Relaxed crystal structures

Ca2AlTaO6 (P21/c), relaxed in r2SCAN:
{"group": "P2_1/n", "cell": {"a": 5.361, "b": 5.423, "c": 7.61, "beta": 89.87}, "sites": [["Ca", "4e", 0.9925, 0.0359, 0.249], ["Al", "2c", 0, 0.5, 0], ["Ta", "2b", 0.5, 0, 0], ["O", "4e", 0.072, 0.4837, 0.2452], ["O", "4e", 0.7172, 0.291, 0.0379], ["O", "4e", 0.7923, 0.7827, 0.0372]]}

Cs2CaSiO4 (I-4), relaxed in r2SCAN:
{"group": "I-4", "cell": {"a": 6.103, "c": 8.387}, "sites": [["Cs", "2b", 0, 0, 0.5], ["Cs", "2d", 0, 0.5, 0.75], ["Ca", "2c", 0, 0.5, 0.25], ["Si", "2a", 0, 0, 0], ["O", "8g", 0.082, 0.206, 0.1114]]}

CaMoO4 (I41/amd), relaxed in r2SCAN:
{"group": "I4_1/amd", "origin": 2, "cell": {"a": 7.358, "c": 6.599}, "sites": [["Ca", "4a", 0, 0.75, 0.125], ["Mo", "4b", 0, 0.25, 0.375], ["O", "16h", 0, 0.0615, 0.2095]]}

CaY2O4 (Fd-3m), relaxed in r2SCANh:
{"group": "Fd-3m", "origin": 2, "cell": {"a": 9.588}, "sites": [["Ca", "8a", 0.125, 0.125, 0.125], ["Y", "16d", 0.5, 0.5, 0.5], ["O", "32e", 0.2631, 0.2631, 0.2631]]}

CaLu2O4 (Fd-3m), relaxed in r2SCANh:
{"group": "Fd-3m", "origin": 2, "cell": {"a": 9.421}, "sites": [["Ca", "8a", 0.125, 0.125, 0.125], ["Lu", "16d", 0.5, 0.5, 0.5], ["O", "32e", 0.2638, 0.2638, 0.2638]]}

CaLu2O4 (Fd-3m), relaxed in r2SCAN:
{"group": "Fd-3m", "origin": 2, "cell": {"a": 9.427}, "sites": [["Ca", "8a", 0.125, 0.125, 0.125], ["Lu", "16d", 0.5, 0.5, 0.5], ["O", "32e", 0.2638, 0.2638, 0.2638]]}

CaLu2O4 (Cmcm), relaxed in r2SCAN:
{"group": "Cmcm", "cell": {"a": 3.231, "b": 10.742, "c": 10.746}, "sites": [["Ca", "4c", 0, 0.3871, 0.25], ["Lu", "8f", 0, 0.1325, 0.074], ["O", "4c", 0, 0.0378, 0.25], ["O", "8f", 0, 0.233, 0.6127], ["O", "4b", 0, 0.5, 0]]}

CaLu2O4 (P4122), relaxed in r2SCAN:
{"group": "P4_122", "cell": {"a": 6.626, "c": 9.336}, "sites": [["Ca", "4a", 0, 0.2439, 0], ["Lu", "4b", 0.5, 0.2438, 0], ["Lu", "4c", 0.2558, 0.2558, 0.375], ["O", "8d", 0.9887, 0.2623, 0.2519], ["O", "8d", 0.5139, 0.2614, 0.238]]}
